Relaxed point defects in Li3AlGeSe5 (Pna21)

Each is one defect in a periodic cell, named by the atoms that it adds and removes. Nearby atoms may have rearranged, and its site needn't be the most stable one. Unless it was free, the lattice is the bulk crystal's, which may come from another functional.

One interstitial Se atom (Al8Ge8Li24Se41, charge -2), loosely relaxed in r2SCAN:
81
Lattice="-6.9871 0 6.5403 -6.9871 0 -6.5403 0 -20.6629 0" pbc="T T T"
Se -6.496 -17.567 -4.458
Se -5.589 -8.195 -4.117
Se -9.198 -2.216 -4.077
Se -5.904 -12.586 -4.004
Se -9.114 -10.381 -4.017
Se -9.295 -6.122 -3.917
Se -5.841 -4.272 -3.943
Se -5.895 -0.317 -3.724
Li -8.44 -16.412 -3.362
Li -4.863 -14.835 -3.417
Ge -8.138 -12.396 -3.37
Li -8.316 -20.524 -3.276
Ge -4.846 -18.937 -3.34
Li -4.591 -10.496 -3.342
Li -7.978 -8.315 -3.203
Al -4.629 -6.201 -3.227
Al -8.131 -4.157 -3.209
Li -4.458 -2.194 -3.156
Se -11.66 -14.429 -1.158
Se -11.975 -18.554 -1.079
Se -8.346 -12.55 -0.977
Se -4.787 -18.528 -0.92
Se -8.034 -16.364 -0.947
Se -1.205 -12.35 -0.947
Se -1.018 -16.344 -0.847
Se -4.555 -14.577 -0.838
Se -4.592 -10.162 -0.787
Se -11.559 -6.29 -0.812
Se -4.589 -6.283 -0.806
Se -8.102 -3.979 -0.801
Se -1.12 -4.046 -0.807
Se -7.919 -8.177 -0.688
Se -0.918 -8.159 -0.679
Se -11.498 -2.111 -0.656
Se -4.448 -2.149 -0.657
Se -8.279 -0.037 -0.711
Se -11.57 -10.184 -0.645
Se -1.082 -0.18 -0.535
Al -2.214 -14.414 -0.213
Li -2.301 -18.522 -0.079
Al -5.817 -16.512 -0.134
Li -5.894 -12.363 -0.149
Ge -5.705 -8.297 -0.051
Li -5.814 -0.038 -0.069
Al -12.575 -16.429 -0.029
Al -9.496 -14.603 -0.013
Li -12.796 -12.419 -0.014
Li -2.189 -10.255 0.034
Ge -12.687 -8.28 -0.01
Ge -2.253 -2.064 0.035
Ge -9.275 -1.976 -0.043
Li -9.566 -18.33 0.131
Li -9.118 -10.309 0.085
Li -2.182 -6.167 0.093
Li -9.152 -6.149 0.063
Li -12.685 -4.167 0.062
Li -5.696 -4.155 0.094
Li -12.666 -0.037 0.312
Se -10.637 -16.217 1.418
Se -2.375 -14.244 2.218
Se -6.047 -16.657 2.267
Se -5.901 -20.581 2.434
Se -2.641 -18.494 2.444
Se -9.167 -13.897 2.358
Se -5.798 -12.101 2.381
Se -5.55 -8.156 2.398
Se -9.111 -2.219 2.406
Se -9.582 -19.103 2.627
Se -9.164 -10.135 2.594
Se -9.321 -6.124 2.595
Se -5.826 -4.219 2.626
Li -4.88 -14.382 2.903
Ge -4.857 -18.606 3.083
Li -8.61 -16.665 3.089
Ge -7.985 -12.064 3.143
Li -7.924 -8.179 3.35
Al -4.611 -6.16 3.3
Al -8.134 -4.184 3.302
Li -4.639 -1.915 3.345
Li -4.469 -10.297 3.386
Li -8.125 -0.167 3.545

One interstitial Se atom (Al8Ge8Li24Se41, charge -1, atomic moments summing to 0.6 μB), loosely relaxed in r2SCAN:
81
Lattice="-6.9871 0 6.5403 -6.9871 0 -6.5403 0 -20.6629 0" pbc="T T T"
Se -6.521 -17.456 -4.428
Se -9.381 -14.227 -4.275
Se -5.587 -8.19 -4.124
Se -9.204 -2.197 -4.123
Se -5.893 -12.59 -3.982
Se -9.105 -10.4 -3.979
Se -5.864 -4.261 -3.959
Se -9.317 -6.115 -3.933
Se -5.885 -0.283 -3.789
Li -4.663 -14.744 -3.405
Li -8.326 -20.564 -3.299
Ge -4.946 -18.89 -3.331
Li -8.5 -16.378 -3.346
Ge -8.115 -12.396 -3.332
Li -4.614 -10.474 -3.297
Li -7.978 -8.299 -3.202
Al -4.642 -6.185 -3.239
Al -8.155 -4.152 -3.235
Li -4.485 -2.206 -3.177
Se -11.972 -18.606 -1.094
Se -7.973 -16.384 -0.955
Se -4.778 -18.548 -0.928
Se -11.623 -14.475 -0.924
Se -8.312 -12.557 -0.928
Se -1.215 -12.364 -0.91
Se -1.024 -16.356 -0.82
Se -4.53 -14.576 -0.827
Se -4.606 -10.169 -0.75
Se -11.57 -6.286 -0.824
Se -4.594 -6.285 -0.819
Se -8.114 -3.973 -0.822
Se -1.127 -4.023 -0.825
Se -11.578 -10.173 -0.659
Se -7.93 -8.17 -0.687
Se -0.931 -8.162 -0.685
Se -4.479 -2.159 -0.683
Se -11.514 -2.117 -0.691
Se -8.261 -0.06 -0.746
Se -1.142 -0.151 -0.619
Al -2.213 -14.42 -0.157
Li -9.517 -18.482 -0.138
Li -2.302 -18.544 -0.056
Al -5.761 -16.51 -0.127
Li -5.858 -12.352 -0.069
Ge -9.296 -1.992 -0.07
Li -5.815 -0.067 -0.083
Al -12.614 -16.535 -0.009
Al -9.343 -14.619 0.017
Li -12.805 -12.347 0.029
Ge -12.698 -8.267 -0.018
Ge -5.717 -8.283 -0.045
Ge -2.281 -2.059 -0.008
Li -9.132 -10.293 0.065
Li -2.2 -10.24 0.062
Li -2.188 -6.159 0.077
Li -9.163 -6.14 0.056
Li -12.694 -4.172 0.051
Li -5.711 -4.171 0.083
Li -12.732 -0.077 0.231
Se -10.541 -16.361 1.409
Se -5.999 -16.654 2.28
Se -5.911 -20.593 2.411
Se -9.11 -13.99 2.406
Se -5.574 -8.157 2.399
Se -9.131 -2.172 2.377
Se -9.677 -18.872 2.507
Se -2.635 -18.497 2.465
Se -5.79 -12.21 2.484
Se -9.172 -10.208 2.583
Se -9.335 -6.093 2.585
Se -5.847 -4.209 2.608
Ge -4.857 -18.641 3.063
Li -4.851 -14.445 3.084
Li -8.46 -16.489 3.185
Ge -7.987 -12.096 3.195
Li -7.962 -8.192 3.335
Al -4.632 -6.154 3.292
Al -8.149 -4.151 3.289
Li -4.643 -1.946 3.312
Li -4.49 -10.296 3.37
Li -8.155 -0.071 3.444

One interstitial Al atom (Al9Ge8Li24Se40, charge +3), loosely relaxed in r2SCAN:
81
Lattice="-6.9871 0 6.5403 -6.9871 0 -6.5403 0 -20.6629 0" pbc="T T T"
Li -8.257 -16.604 -4.643
Se -5.738 -8.101 -4.257
Se -5.741 -16.476 -4.152
Se -9.249 -14.328 -4.178
Se -9.148 -2.135 -4.224
Se -5.899 -12.381 -4.071
Se -9.284 -10.47 -4.068
Se -9.424 -6.073 -4.054
Se -5.921 -4.152 -4.007
Se -5.687 -20.418 -3.922
Se -9.459 -18.55 -3.727
Ge -4.69 -18.449 -3.363
Ge -8.101 -12.315 -3.423
Li -4.769 -10.252 -3.272
Li -8.126 -8.27 -3.335
Al -4.733 -6.132 -3.343
Al -8.208 -4.182 -3.304
Li -4.695 -14.346 -3.239
Li -4.618 -2.067 -3.204
Li -8.108 -0.047 -3.127
Li -2.098 -18.483 -1.295
Se -8.188 -12.422 -0.978
Se -4.665 -18.36 -0.926
Se -1.238 -12.312 -0.909
Se -0.988 -8.147 -0.886
Se -11.647 -6.225 -0.922
Se -4.661 -6.211 -0.925
Se -1.157 -4.064 -0.923
Se -8.186 -4.008 -0.882
Se -11.978 -18.487 -0.848
Se -1.025 -16.239 -0.766
Se -11.514 -14.427 -0.77
Se -11.606 -10.087 -0.777
Se -4.615 -10.067 -0.799
Se -7.981 -8.146 -0.818
Se -11.545 -2.066 -0.784
Li -9.437 -18.695 -0.657
Se -4.548 -14.357 -0.736
Se -4.514 -2.037 -0.671
Se -8.214 -0.157 -0.661
Se -1.213 -0.121 -0.654
Se -8.023 -16.415 -0.431
Li -5.826 -20.607 -0.294
Al -12.708 -16.337 -0.062
Al -5.59 -16.334 -0.057
Al -9.256 -14.297 -0.076
Li -9.188 -10.193 -0.115
Ge -12.777 -8.196 -0.147
Ge -5.78 -8.184 -0.137
Ge -2.276 -2.16 -0.121
Ge -9.35 -2.093 -0.077
Al -2.242 -14.282 -0.045
Li -12.798 -12.144 -0.028
Li -5.831 -12.093 -0.026
Li -2.246 -10.095 -0.009
Li -9.263 -6.175 -0.041
Li -2.276 -6.208 -0.03
Li -12.728 -4.135 0.005
Li -5.778 -4.133 -0.019
Li -12.78 -0.117 0.13
Li -3.243 -20.35 1.119
Al -8.188 -16.516 2.043
Se -5.708 -8.115 2.291
Se -5.69 -20.454 2.351
Se -5.77 -16.516 2.415
Se -9.245 -14.396 2.385
Se -9.367 -10.594 2.387
Se -9.247 -2.199 2.351
Se -9.332 -18.545 2.533
Se -5.89 -12.351 2.486
Se -9.432 -6.131 2.474
Se -5.934 -4.18 2.494
Li -8.145 -8.342 3.124
Ge -8.036 -12.219 3.239
Al -4.732 -6.129 3.202
Al -8.225 -4.219 3.171
Li -4.603 -2.095 3.235
Ge -4.724 -18.61 3.315
Li -4.63 -14.291 3.275
Li -4.683 -10.237 3.281
Li -8.016 -0.216 3.316

One interstitial Al atom (Al9Ge8Li24Se40, charge +2, atomic moments summing to 0.6 μB), relaxed in r2SCAN:
81
Lattice="-6.9871 0 6.5403 -6.9871 0 -6.5403 0 -20.6629 0" pbc="T T T"
Li -8.319 -16.601 -4.735
Se -5.722 -8.112 -4.253
Se -5.88 -16.453 -4.203
Se -9.268 -14.293 -4.221
Se -9.184 -2.157 -4.228
Se -5.882 -12.357 -4.064
Se -9.269 -10.453 -4.061
Se -5.727 -20.518 -3.964
Se -9.425 -6.093 -4.047
Se -5.924 -4.171 -4.004
Se -9.412 -18.502 -3.612
Ge -4.707 -18.506 -3.356
Ge -8.093 -12.32 -3.438
Li -4.749 -14.416 -3.307
Li -4.747 -10.256 -3.259
Li -8.114 -8.276 -3.322
Al -4.735 -6.136 -3.334
Al -8.218 -4.178 -3.315
Li -4.629 -2.036 -3.241
Li -8.102 -0.072 -3.192
Li -2.153 -18.44 -1.429
Se -8.188 -12.428 -0.991
Se -1.219 -12.31 -0.934
Se -1 -8.138 -0.864
Se -11.658 -6.228 -0.913
Se -4.675 -6.222 -0.912
Se -8.204 -4.03 -0.891
Se -1.187 -4.031 -0.924
Se -11.981 -18.464 -0.806
Se -1.035 -16.212 -0.849
Se -11.483 -14.431 -0.766
Se -4.543 -14.392 -0.778
Se -11.616 -10.09 -0.797
Se -4.615 -10.076 -0.784
Se -7.993 -8.163 -0.802
Se -11.559 -2.098 -0.759
Se -4.644 -18.422 -0.732
Se -4.555 -2.024 -0.702
Se -8.224 -0.191 -0.719
Se -1.251 -0.095 -0.662
Li -9.419 -18.691 -0.561
Se -7.961 -16.41 -0.427
Li -5.872 -20.599 -0.133
Al -9.22 -14.333 -0.083
Al -2.248 -14.282 -0.094
Li -5.816 -12.156 -0.069
Li -9.2 -10.223 -0.105
Ge -12.782 -8.206 -0.146
Ge -5.79 -8.2 -0.126
Ge -9.355 -2.097 -0.077
Ge -2.327 -2.116 -0.124
Al -5.524 -16.382 0.004
Al -12.745 -16.31 -0.03
Li -12.771 -12.18 -0.03
Li -2.237 -10.115 -0.008
Li -9.269 -6.18 -0.029
Li -2.282 -6.178 -0.028
Li -12.762 -4.141 0.013
Li -5.792 -4.114 -0.031
Li -12.804 -0.109 0.115
Li -3.243 -20.089 1.042
Al -8.105 -16.545 2.049
Se -5.716 -8.118 2.302
Se -5.617 -20.476 2.437
Se -9.227 -14.411 2.381
Se -9.355 -10.586 2.394
Se -9.226 -2.179 2.352
Se -9.178 -18.558 2.47
Se -5.708 -16.468 2.469
Se -5.896 -12.36 2.453
Se -9.431 -6.123 2.49
Se -5.931 -4.186 2.496
Li -8.151 -8.35 3.147
Ge -8.048 -12.264 3.209
Al -4.733 -6.132 3.208
Al -8.226 -4.196 3.18
Li -4.605 -14.252 3.301
Li -4.685 -10.259 3.255
Li -4.592 -2.093 3.27
Li -8.003 -0.129 3.275
Ge -4.689 -18.585 3.37

One interstitial Ge atom (Al8Ge9Li24Se40, charge +4), loosely relaxed in r2SCAN:
81
Lattice="-6.9871 0 6.5403 -6.9871 0 -6.5403 0 -20.6629 0" pbc="T T T"
Li -8.226 -16.394 -4.233
Se -5.725 -8.095 -4.234
Se -9.106 -2.14 -4.231
Se -5.669 -20.495 -4.056
Se -5.65 -16.479 -4.119
Se -9.441 -14.232 -4.06
Se -6.017 -12.379 -4.051
Se -9.376 -6.109 -4.074
Se -5.872 -4.18 -4.084
Se -9.309 -10.374 -3.971
Se -9.458 -18.467 -3.793
Ge -4.758 -18.546 -3.392
Al -8.159 -4.189 -3.39
Li -4.628 -14.192 -3.328
Ge -8.202 -12.258 -3.342
Al -4.697 -6.127 -3.341
Li -4.548 -2.165 -3.262
Li -4.934 -10.247 -3.196
Li -8.091 -8.21 -3.249
Li -8.171 -0.025 -3.166
Li -3.015 -16.553 -2.002
Se -4.686 -18.408 -0.965
Se -12.05 -18.523 -0.892
Se -8.201 -12.47 -0.915
Se -0.963 -8.212 -0.895
Se -4.62 -6.259 -0.924
Se -11.622 -6.227 -0.907
Se -8.132 -4.137 -0.949
Se -1.097 -4.036 -0.887
Se -4.474 -14.486 -0.817
Se -1.205 -12.347 -0.784
Se -4.571 -10.116 -0.766
Se -4.532 -2.23 -0.763
Se -11.336 -1.892 -0.777
Se -1.347 -0.149 -0.815
Se -11.586 -14.435 -0.73
Se -11.57 -10.088 -0.701
Se -7.939 -8.21 -0.739
Se -8.011 -0.178 -0.663
Se -8.105 -16.54 -0.613
Se -1.089 -16.356 -0.445
Li -10.295 -20.186 -0.268
Al -5.674 -16.401 -0.14
Al -9.294 -14.377 -0.128
Li -9.162 -10.214 -0.068
Ge -12.76 -8.184 -0.117
Ge -5.722 -8.215 -0.103
Li -2.206 -6.207 -0.061
Li -12.636 -4.034 -0.069
Ge -9.102 -2.165 -0.1
Ge -2.33 -2.154 -0.107
Li -5.59 -0.133 -0.096
Al -12.697 -16.393 -0.034
Li -12.784 -12.094 0.031
Li -5.832 -12.09 -0.009
Li -9.245 -6.231 -0.017
Li -5.765 -4.243 0.026
Li -13.042 -0.199 0.004
Al -2.224 -14.305 0.103
Li -2.237 -10.081 0.084
Li -2.309 -18.826 0.247
Ge -8.254 -16.709 1.809
Se -5.861 -16.626 2.311
Se -9.13 -14.553 2.33
Se -5.674 -8.126 2.323
Se -9.165 -2.237 2.315
Se -5.697 -20.567 2.418
Se -9.58 -10.886 2.383
Se -5.889 -12.271 2.539
Se -9.395 -6.109 2.491
Se -5.874 -4.195 2.533
Se -9.266 -18.589 2.804
Li -8.099 -8.208 3.13
Al -4.667 -6.141 3.216
Al -8.158 -4.224 3.236
Li -4.504 -2.134 3.225
Ge -4.68 -18.749 3.282
Li -4.833 -14.315 3.332
Li -7.964 -0.316 3.304
Ge -7.983 -12.092 3.384
Li -4.664 -10.17 3.383

One interstitial Ge atom (Al8Ge9Li24Se40, charge +2), loosely relaxed in r2SCAN:
81
Lattice="-6.9871 0 6.5403 -6.9871 0 -6.5403 0 -20.6629 0" pbc="T T T"
Ge -7.249 -19.02 -5.557
Se -5.815 -16.573 -4.166
Se -5.677 -8.195 -4.196
Se -5.821 -20.482 -4.099
Se -9.331 -14.333 -4.149
Se -5.991 -12.442 -4.053
Se -9.132 -2.182 -4.128
Se -9.383 -18.502 -3.992
Se -9.329 -10.463 -4.022
Se -9.395 -6.124 -3.995
Se -5.893 -4.269 -3.978
Ge -8.186 -12.337 -3.365
Ge -4.677 -18.512 -3.316
Li -8.089 -8.354 -3.292
Al -4.688 -6.231 -3.275
Al -8.172 -4.243 -3.252
Li -4.552 -2.247 -3.267
Li -8.222 -16.368 -3.2
Li -4.714 -14.371 -3.237
Li -4.741 -10.388 -3.244
Li -8.295 -0.014 -3.067
Se -5.014 -18.529 -0.937
Se -11.825 -18.44 -0.916
Se -8.275 -12.458 -0.932
Se -1.334 -12.449 -0.934
Se -11.602 -6.334 -0.87
Se -4.626 -6.304 -0.864
Se -11.574 -14.444 -0.769
Se -11.637 -10.194 -0.753
Se -7.984 -8.191 -0.77
Se -0.988 -8.187 -0.763
Se -8.049 -4.048 -0.831
Se -1.121 -4.003 -0.844
Se -11.42 -2.344 -0.753
Se -8.146 -16.421 -0.683
Se -1.1 -16.362 -0.749
Se -4.613 -14.536 -0.729
Se -4.646 -10.166 -0.745
Se -4.459 -2.046 -0.74
Se -1.163 -0.097 -0.668
Se -8.207 -0.141 -0.617
Li -12.511 -0.247 -0.313
Li -2.63 -18.464 -0.238
Al -12.758 -16.339 -0.083
Ge -12.759 -8.301 -0.09
Ge -5.786 -8.279 -0.086
Al -5.845 -16.432 -0.045
Al -9.282 -14.406 -0.021
Al -2.318 -14.402 -0.014
Li -12.908 -12.237 -0.024
Li -5.878 -12.25 -0.017
Li -9.23 -10.242 0.003
Li -2.248 -10.222 0.018
Li -9.205 -6.195 0.028
Li -2.231 -6.2 0.024
Li -5.647 -4.165 0.027
Ge -9.238 -2.139 -0.037
Ge -2.287 -2.126 0.022
Li -9.361 -18.627 0.09
Li -12.718 -4.307 0.07
Li -5.806 -0.117 0.126
Se -5.687 -8.179 2.345
Se -5.8 -16.65 2.386
Se -9.335 -14.331 2.388
Se -9.154 -2.181 2.394
Se -5.992 -12.448 2.499
Se -9.328 -10.46 2.51
Se -5.734 -20.598 2.634
Se -9.452 -18.535 2.639
Se -9.379 -6.131 2.557
Se -5.891 -4.237 2.556
Li -8.19 -20.627 3.243
Ge -4.712 -18.62 3.166
Li -4.738 -14.432 3.245
Ge -8.193 -12.338 3.169
Li -8.227 -16.414 3.251
Li -4.749 -10.384 3.287
Li -8.09 -8.36 3.258
Al -4.705 -6.208 3.259
Al -8.182 -4.21 3.25
Li -4.562 -2.149 3.28

One interstitial Ge atom (Al8Ge9Li24Se40, charge +3, atomic moments summing to 0.7 μB), relaxed in r2SCAN:
81
Lattice="-6.9871 0 6.5403 -6.9871 0 -6.5403 0 -20.6629 0" pbc="T T T"
Li -8.284 -16.469 -4.223
Se -5.699 -8.116 -4.238
Se -9.198 -2.197 -4.212
Se -5.753 -16.557 -4.123
Se -9.349 -14.225 -4.13
Se -9.412 -6.141 -4.066
Se -5.919 -4.202 -4.07
Se -5.912 -20.566 -4.028
Se -5.952 -12.319 -4.028
Se -9.298 -10.391 -4.018
Se -9.362 -18.615 -3.799
Li -4.685 -14.306 -3.462
Ge -4.9 -18.654 -3.369
Ge -8.151 -12.248 -3.374
Al -8.208 -4.219 -3.366
Li -8.082 -8.246 -3.303
Al -4.714 -6.133 -3.33
Li -4.628 -2.131 -3.282
Li -4.794 -10.24 -3.178
Li -8.305 -0.125 -3.055
Li -3.044 -16.634 -2.179
Se -4.69 -18.421 -0.952
Se -11.921 -18.481 -0.91
Se -4.428 -14.466 -0.918
Se -8.208 -12.446 -0.937
Se -1.152 -12.387 -0.882
Se -0.968 -8.195 -0.862
Se -11.64 -6.206 -0.896
Se -4.64 -6.249 -0.907
Se -8.186 -4.132 -0.922
Se -1.11 -4.043 -0.863
Se -11.562 -10.064 -0.768
Se -7.95 -8.205 -0.789
Se -4.542 -2.224 -0.772
Se -11.36 -1.83 -0.754
Se -1.331 -0.178 -0.797
Se -4.57 -10.102 -0.728
Se -1.085 -16.38 -0.561
Se -11.539 -14.455 -0.64
Se -7.987 -0.205 -0.599
Se -8.001 -16.478 -0.506
Al -5.586 -16.364 -0.136
Al -9.225 -14.381 -0.089
Li -5.806 -12.165 -0.094
Ge -12.756 -8.186 -0.127
Ge -5.749 -8.21 -0.099
Li -2.23 -6.202 -0.051
Li -12.64 -3.968 -0.069
Ge -2.343 -2.155 -0.095
Ge -9.149 -2.148 -0.072
Al -12.702 -16.429 -0.031
Al -2.192 -14.317 0.019
Li -12.74 -12.097 0.029
Li -9.171 -10.213 -0.045
Li -2.189 -10.151 0.031
Li -9.267 -6.251 0.013
Li -5.804 -4.221 0.029
Li -5.548 -0.11 -0.027
Li -13.002 -0.049 -0.023
Li -10.132 -19.958 0.174
Li -2.296 -18.81 0.219
Ge -8.033 -16.736 1.993
Se -5.455 -16.478 2.312
Se -5.733 -8.106 2.324
Se -9.208 -2.255 2.349
Se -5.816 -20.411 2.445
Se -9.137 -14.482 2.378
Se -9.427 -10.714 2.43
Se -9.58 -18.718 2.516
Se -5.876 -12.347 2.457
Se -9.402 -6.135 2.524
Se -5.894 -4.173 2.548
Ge -4.612 -18.662 3.243
Li -8.166 -8.354 3.15
Al -4.703 -6.138 3.225
Li -4.626 -2.002 3.233
Ge -8.005 -12.27 3.26
Li -4.701 -10.217 3.294
Al -8.177 -4.233 3.258
Li -8.141 -0.17 3.292
Li -4.689 -14.238 3.421

One interstitial Ge atom (Al8Ge9Li24Se40, charge +1, atomic moments summing to 0.6 μB), relaxed in r2SCAN:
81
Lattice="-6.9871 0 6.5403 -6.9871 0 -6.5403 0 -20.6629 0" pbc="T T T"
Ge -7.222 -18.985 -5.538
Se -5.68 -8.19 -4.184
Se -5.774 -20.493 -4.082
Se -9.304 -18.606 -4.145
Se -5.813 -16.561 -4.135
Se -9.342 -14.341 -4.15
Se -5.999 -12.433 -4.056
Se -9.156 -2.191 -4.131
Se -9.327 -10.465 -4.016
Se -9.392 -6.134 -3.986
Se -5.901 -4.265 -3.982
Ge -8.196 -12.358 -3.363
Ge -4.668 -18.516 -3.3
Li -8.266 -16.474 -3.269
Li -8.093 -8.358 -3.284
Al -4.689 -6.215 -3.279
Al -8.185 -4.224 -3.257
Li -4.582 -2.19 -3.289
Li -4.722 -14.377 -3.246
Li -4.739 -10.393 -3.247
Li -8.248 -0.016 -3.105
Se -5.018 -18.507 -0.922
Se -8.275 -12.463 -0.931
Se -1.338 -12.449 -0.935
Se -11.616 -6.331 -0.868
Se -4.634 -6.307 -0.864
Se -11.691 -18.394 -0.83
Se -11.596 -14.446 -0.759
Se -7.989 -8.196 -0.76
Se -0.994 -8.194 -0.751
Se -8.065 -4.052 -0.835
Se -1.138 -4.023 -0.849
Se -4.476 -2.058 -0.755
Se -8.157 -16.409 -0.74
Se -1.074 -16.359 -0.745
Se -4.601 -14.527 -0.748
Se -11.642 -10.192 -0.741
Se -4.654 -10.172 -0.743
Se -11.435 -2.31 -0.741
Se -1.13 -0.122 -0.658
Se -8.194 -0.147 -0.633
Li -2.616 -18.498 -0.258
Li -12.48 -0.152 -0.33
Ge -12.764 -8.298 -0.08
Ge -5.788 -8.282 -0.08
Al -12.727 -16.394 -0.046
Al -5.87 -16.41 -0.031
Al -9.303 -14.425 -0.048
Al -2.31 -14.426 -0.022
Li -12.907 -12.265 -0.031
Li -5.869 -12.287 -0.016
Li -9.23 -10.256 0.01
Li -2.253 -10.238 0.023
Li -9.212 -6.187 0.027
Li -2.233 -6.192 0.027
Li -5.66 -4.153 0.023
Ge -9.245 -2.121 -0.044
Ge -2.295 -2.108 0.004
Li -9.312 -18.611 0.142
Li -12.731 -4.276 0.055
Li -5.796 -0.109 0.168
Se -5.871 -16.593 2.345
Se -9.348 -14.311 2.37
Se -5.685 -8.18 2.354
Se -9.176 -2.197 2.39
Se -5.989 -12.425 2.507
Se -9.324 -10.45 2.517
Se -9.38 -6.138 2.558
Se -5.896 -4.24 2.553
Se -5.789 -20.631 2.655
Se -9.426 -18.525 2.69
Ge -4.686 -18.62 3.175
Li -4.778 -14.466 3.237
Ge -8.194 -12.343 3.168
Li -8.189 -20.643 3.272
Li -8.22 -16.392 3.251
Li -4.742 -10.381 3.296
Li -8.09 -8.356 3.265
Al -4.705 -6.199 3.256
Al -8.187 -4.204 3.257
Li -4.59 -2.105 3.281

Se in place of one Li atom (Al8Ge8Li23Se41, charge +1), relaxed in r2SCAN:
80
Lattice="-6.9871 0 6.5403 -6.9871 0 -6.5403 0 -20.6629 0" pbc="T T T"
Se -5.808 -16.627 -4.223
Se -9.297 -14.347 -4.178
Se -5.688 -8.183 -4.194
Se -5.956 -12.44 -4.052
Se -9.23 -2.219 -4.134
Se -9.416 -18.477 -4.03
Se -9.306 -10.474 -4.022
Se -9.405 -6.142 -3.983
Se -5.91 -4.24 -3.968
Se -5.883 -20.565 -3.674
Ge -4.643 -18.503 -3.36
Ge -8.162 -12.367 -3.384
Li -8.199 -16.439 -3.268
Li -4.71 -14.457 -3.31
Li -4.729 -10.388 -3.25
Li -8.096 -8.37 -3.278
Al -4.716 -6.207 -3.277
Al -8.203 -4.226 -3.264
Li -8.464 -20.619 -3.211
Li -4.57 -2.167 -3.24
Se -11.812 -18.439 -0.986
Se -8.251 -12.471 -0.951
Se -1.29 -12.45 -0.951
Se -4.754 -18.439 -0.943
Se -11.66 -6.302 -0.865
Se -4.66 -6.286 -0.861
Se -1.176 -4.032 -0.86
Se -1.053 -16.373 -0.798
Se -11.535 -14.461 -0.757
Se -4.558 -14.5 -0.78
Se -11.64 -10.172 -0.756
Se -8.008 -8.195 -0.756
Se -1.019 -8.205 -0.755
Se -8.118 -4.077 -0.835
Se -11.384 -2.364 -0.836
Se -8.066 -16.427 -0.747
Se -4.658 -10.15 -0.746
Se -4.535 -2.066 -0.72
Se -8.181 -0.147 -0.729
Se -1.208 -0.155 -0.618
Li -9.41 -18.612 -0.081
Al -12.714 -16.42 -0.132
Al -5.767 -16.418 -0.066
Al -9.239 -14.449 -0.051
Al -2.26 -14.44 -0.061
Ge -12.785 -8.294 -0.092
Ge -5.804 -8.27 -0.082
Ge -9.198 -2.089 -0.053
Li -5.749 -20.622 0.02
Li -2.34 -18.441 0.014
Li -12.858 -12.281 -0.029
Li -5.848 -12.291 -0.034
Li -9.228 -10.279 0.004
Li -2.252 -10.265 0.018
Li -9.268 -6.212 0.03
Li -2.26 -6.21 0.023
Li -5.722 -4.166 0.032
Ge -2.362 -2.158 0.006
Li -12.77 -4.25 0.076
Se -13.05 -0.675 0.537
Se -5.792 -16.561 2.351
Se -9.289 -14.36 2.369
Se -5.705 -8.156 2.351
Se -9.161 -2.148 2.38
Se -5.744 -20.441 2.499
Se -9.45 -18.627 2.481
Se -5.961 -12.418 2.488
Se -9.317 -10.48 2.505
Se -9.406 -6.123 2.555
Se -5.907 -4.203 2.569
Ge -4.651 -18.502 3.172
Li -8.216 -16.515 3.206
Ge -8.166 -12.366 3.157
Al -8.208 -4.192 3.236
Li -4.684 -1.96 3.178
Li -8.091 -20.609 3.281
Li -4.707 -14.418 3.253
Li -4.73 -10.366 3.279
Li -8.111 -8.371 3.262
Al -4.72 -6.18 3.258

Se in place of one Li atom (Al8Ge8Li23Se41, charge +3), loosely relaxed in r2SCAN:
80
Lattice="-6.9871 0 6.5403 -6.9871 0 -6.5403 0 -20.6629 0" pbc="T T T"
Se -5.865 -16.668 -4.201
Se -9.225 -14.387 -4.239
Se -9.193 -2.141 -4.15
Se -9.508 -18.631 -4.134
Se -5.82 -8.072 -4.09
Se -5.916 -20.54 -3.95
Se -5.87 -12.263 -3.965
Se -9.421 -6.094 -3.962
Se -5.922 -4.167 -3.995
Se -9.36 -10.441 -3.935
Ge -4.724 -18.64 -3.389
Li -4.671 -14.601 -3.367
Ge -8.281 -12.378 -3.392
Li -8.258 -16.622 -3.332
Al -8.213 -4.141 -3.27
Li -4.629 -2.005 -3.301
Li -8.312 -20.605 -3.175
Li -4.569 -10.095 -3.193
Li -8.214 -8.242 -3.164
Al -4.741 -6.076 -3.232
Se -11.771 -18.55 -1.004
Se -4.749 -18.527 -0.957
Se -8.155 -12.619 -1.003
Se -1.583 -12.464 -1.032
Se -11.611 -6.342 -0.854
Se -8.053 -16.572 -0.815
Se -1.084 -16.471 -0.838
Se -11.495 -14.729 -0.838
Se -4.613 -14.561 -0.807
Se -1.092 -8.23 -0.76
Se -4.714 -6.276 -0.817
Se -1.137 -4.062 -0.823
Se -8.12 -4.047 -0.843
Se -11.424 -2.098 -0.766
Se -4.734 -10.172 -0.731
Se -8.059 -8.178 -0.654
Se -4.43 -2.086 -0.748
Se -8.042 -0.183 -0.652
Se -1.025 -0.198 -0.709
Se -11.626 -10.039 -0.511
Li -9.36 -18.733 -0.098
Li -2.317 -18.699 -0.141
Al -12.789 -16.6 -0.074
Al -5.766 -16.549 -0.103
Al -9.203 -14.626 -0.12
Al -2.314 -14.57 -0.137
Li -8.954 -10.4 -0.027
Ge -5.831 -8.25 -0.045
Li -2.313 -6.149 0.041
Li -12.683 -4.11 0.008
Li -5.723 -4.085 0.042
Ge -9.233 -2.085 -0.048
Ge -2.231 -2.072 -0.043
Li -5.633 -0.065 0.039
Li -5.76 -12.362 0.071
Li -2.368 -10.227 0.095
Ge -12.957 -8.047 0.07
Li -9.22 -6.115 0.117
Li -12.616 -0.084 0.075
Se -12.742 -11.995 0.201
Se -5.814 -16.637 2.321
Se -9.287 -14.404 2.293
Se -9.522 -18.601 2.435
Se -9.265 -10.503 2.441
Se -5.679 -8.179 2.386
Se -9.197 -2.173 2.39
Se -5.928 -20.529 2.583
Se -5.946 -12.474 2.601
Se -9.438 -6.117 2.617
Se -5.933 -4.209 2.571
Ge -4.716 -18.625 3.102
Ge -8.192 -12.432 3.103
Li -8.227 -16.585 3.166
Li -4.691 -14.547 3.182
Li -8.117 -8.305 3.2
Al -4.736 -6.145 3.231
Li -4.635 -2.012 3.221
Li -8.346 -20.613 3.315
Li -4.819 -10.398 3.348
Al -8.223 -4.167 3.294
